Relaxed structures: Pm-3m LaPb3(111) on P63/mmc CaIn2P2(0001)

1 cell of LaPb3(111) on 3 of CaIn2P2(0001), with [1-10] along [1-100]; the film is strained by +0.4% and +0.4% in the plane and −0.2% along its normal. The learned potential PET-MAD placed the film on the substrate, for up to three pairs of terminations. DFT then relaxed up to 6 Å on each side of the interface, with the rest of the substrate held and the rest of the film rigid, and the same atoms of each slab alone.

The interface (9 Ca, 18 In, 5 La, 18 P and 15 Pb atoms), relaxed in r2SCAN+rVV10:
65
Lattice="0 6.9899 0 -6.0534 -3.4949 0 0 0 51.2" pbc="T T F"
In -4.036 -2.331 6.866
In -2.018 1.164 6.866
In 0 4.659 6.866
P -6.053 -1.163 8.123
P -2.017 -1.163 8.123
P -4.035 2.332 8.123
Ca -6.052 -3.492 9.851
Ca -4.034 0.003 9.851
Ca -2.016 3.498 9.851
P -4.036 -2.33 11.668
P -2.018 1.165 11.668
P 0 4.66 11.668
In -2.018 -1.165 12.845
In -4.036 2.33 12.845
In 0 2.33 12.845
In -2.018 -1.165 15.624
In -4.036 2.33 15.624
In 0 2.33 15.624
P -4.036 -2.33 16.801
P -2.018 1.165 16.801
P 0 4.66 16.801
Ca -4.036 0 18.59
Ca 0 0 18.59
Ca -2.018 3.495 18.59
P -2.018 -1.165 20.379
P -4.036 2.33 20.379
P 0 2.33 20.379
In -4.036 -2.33 21.556
In -2.018 1.165 21.556
In 0 4.66 21.556
In -4.036 -2.33 24.335
In -2.018 1.165 24.335
In 0 4.66 24.335
P -2.018 -1.165 25.512
P -4.036 2.33 25.512
P 0 2.33 25.512
Ca -4.043 -0.017 27.281
Ca -6.038 3.497 27.281
Ca -2.03 3.507 27.281
P -2.021 1.163 28.954
P 0 4.66 28.993
P -4.038 4.651 29.306
In -1.93 -1.093 30.253
In -4.021 2.203 30.265
In -0.111 2.374 30.254
La -4.052 4.642 32.897
Pb -4.062 1.14 33.033
Pb -0.996 2.946 33.011
Pb -0.976 6.362 33.002
Pb -2.065 4.703 35.847
Pb -4.995 -0.62 35.885
La -2.005 1.196 35.875
Pb -5.003 2.978 35.875
Pb -6.049 -2.3 38.678
Pb -3.022 -0.553 38.678
La -6.049 1.195 38.678
Pb -3.022 2.942 38.678
La -4.037 -2.296 41.386
Pb -4.112 1.202 41.536
Pb -0.965 3.015 41.537
Pb -0.97 6.377 41.536
La -2.019 1.208 44.117
Pb -5.055 -0.515 44.391
Pb -5.053 2.933 44.395
Pb -1.985 4.706 44.403

The strained slab of Pm-3m LaPb3(111) alone (5 La and 15 Pb atoms), relaxed in r2SCAN+rVV10:
20
Lattice="0 6.9899 0 -6.0534 -3.4949 0 0 0 25.6" pbc="T T F"
Pb -1.078 -0.504 7.074
Pb -3.936 1.145 7.074
Pb -1.065 2.818 7.064
La -4.049 4.639 7.335
Pb -5.067 -0.491 9.912
Pb -5.052 2.904 9.947
Pb -1.931 4.688 9.912
La -2.006 1.19 10.126
Pb -6.046 -2.313 12.8
Pb -3.019 -0.566 12.8
La -6.046 1.182 12.8
Pb -3.019 2.929 12.8
La -4.034 -2.309 15.508
Pb -4.11 1.189 15.658
Pb -0.962 3.002 15.659
Pb -0.967 6.364 15.657
La -2.017 1.195 18.238
Pb -5.052 -0.528 18.513
Pb -5.05 2.92 18.517
Pb -1.982 4.693 18.524
